Relaxed structures from a DFT study of the aqueous oxidation of the Ga-P bond of Ga(OH)2(H2O)-PH2 (a cluster model of GaP) by Cl2; 3 further explicit waters, multistep oxidation

They can include metastable forms and fragments. Learned potentials proposed many of the starting structures.

The reactants' complex (2 Cl, 1 Ga, 12 H, 6 O and 1 P atoms, singlet), relaxed in B3LYP-D4 in a continuum of water:
22
pbc="F F F"
O -0.179 -1.094 -0.985
Ga -0.94 -0.568 0.77
O -1.954 0.958 0.429
O 0.703 0.083 1.441
P -1.902 -2.385 1.869
Cl 3.294 -3.472 2.35
Cl 2.092 -1.806 1.933
O 2.432 1.453 -0.125
O 0.795 0.893 -2.239
O -1.352 2.478 -1.695
H 0.208 -0.311 -1.548
H -2.905 0.776 0.474
H 1.478 1.158 -1.573
H 0.601 0.494 2.314
H -2.955 -2.522 0.922
H -1.058 -3.336 1.231
H 3.272 0.97 -0.121
H 1.837 0.947 0.488
H -0.789 -1.593 -1.553
H 0.067 1.557 -2.126
H -1.604 1.954 -0.885
H -1.141 3.366 -1.37

The products' complex (2 Cl, 1 Ga, 12 H, 6 O and 1 P atoms, singlet), relaxed in B3LYP-D4 in a continuum of water:
22
pbc="F F F"
O -1.003 0.712 2.145
Ga -1.532 0.568 -1.569
O -0.526 1.525 -0.229
O -1.475 -1.237 -1.216
P 2.563 -0.049 -1.396
Cl -3.605 1.266 -1.344
Cl -0.6 1.14 -3.486
O -2.165 -1.645 1.384
O 1.703 0.223 2.338
O 2.022 0.913 -0.357
H -1.46 -0.149 1.972
H 0.463 1.347 -0.302
H -3.133 -1.658 1.425
H -0.594 -1.607 -1.383
H 2.886 0.563 -2.618
H 1.67 -1.081 -1.734
H -1.946 -1.55 0.42
H -0.067 0.471 2.352
H 1.89 0.412 1.39
H 1.944 -0.707 2.46
H 3.739 -0.7 -0.988
H -0.775 1.244 0.736

An intermediate (2 Cl, 1 Ga, 12 H, 6 O and 1 P atoms, singlet), relaxed in B3LYP-D4 in a continuum of water:
22
pbc="F F F"
O 1.268 1.928 -0.468
Ga 0.995 0.138 -0.758
O 2.373 -0.757 -1.546
O 0.667 -0.526 1.019
P -1.122 -0.296 -1.869
Cl -2.154 1.585 -1.673
Cl -0.144 -2.693 -2.264
O -0.415 3.15 1.249
O -1.259 0.755 2.156
O 0.178 -3.085 0.865
H 1.418 2.418 -1.291
H 2.027 -1.58 -1.935
H 0.132 3.631 1.888
H 0.494 -1.524 1.042
H -1.255 -0.394 -3.254
H -2.12 -1.07 -1.275
H -0.099 -0.059 1.509
H 0.228 2.757 0.599
H -1.232 0.716 3.124
H -1.009 1.689 1.917
H 0.949 -3.635 1.077
H 0.081 -3.147 -0.112

An intermediate (2 Cl, 1 Ga, 12 H, 6 O and 1 P atoms, singlet), relaxed in B3LYP-D4 in a continuum of water:
22
pbc="F F F"
O 0.722 -0.33 1.177
Ga 0.741 -0.564 -0.836
O 1.677 1.02 -1.041
O 1.395 -2.282 -0.6
P -1.707 -0.412 -1.073
Cl 0.246 -0.829 -3.229
Cl -2.957 -0.154 0.571
O -0.307 1.9 2.121
O 0.104 -2.924 1.721
O -0.091 2.968 -0.355
H 0.371 -1.14 1.623
H 1.886 1.165 -1.977
H 0.334 3.835 -0.423
H 1.361 -2.787 -1.426
H -2.286 -1.547 -1.661
H -2.149 0.624 -1.911
H 0.316 2.333 2.724
H -0.255 2.417 1.274
H 0.527 -2.938 0.827
H 0.301 0.49 1.582
H 0.595 2.312 -0.653
H -0.824 -3.156 1.565

An intermediate (2 Cl, 1 Ga, 12 H, 6 O and 1 P atoms, singlet), relaxed in B3LYP-D4 in a continuum of water:
22
pbc="F F F"
O 1.328 2.091 -0.163
Ga 0.972 0.406 -0.787
O 1.987 -0.27 -2.131
O 1.003 -0.683 0.786
P -1.412 0.353 -1.413
Cl -0.078 -2.556 -2.783
Cl -2.551 -0.94 -0.318
O -0.432 0.314 2.683
O 0.416 -3.129 0.203
O -0.713 2.728 1.504
H 1.485 2.722 -0.883
H 1.509 -1.047 -2.498
H 0.423 -0.341 1.556
H 0.786 -1.665 0.616
H -1.729 0.033 -2.741
H -2.089 1.57 -1.206
H -0.62 1.223 2.323
H -1.296 -0.115 2.777
H 1.172 -3.73 0.291
H 0.258 -3.049 -0.775
H 0.051 2.614 0.881
H -0.472 3.471 2.078

A reactant or product on its own (1 Cl, 2 H and 1 P atoms, singlet), relaxed in B3LYP-D4 in a continuum of water:
4
pbc="F F F"
P -0.104 -0.36 -0.546
Cl -0.672 1.6 0.041
H 1.258 -0.244 -0.161
H -0.482 -0.996 0.666
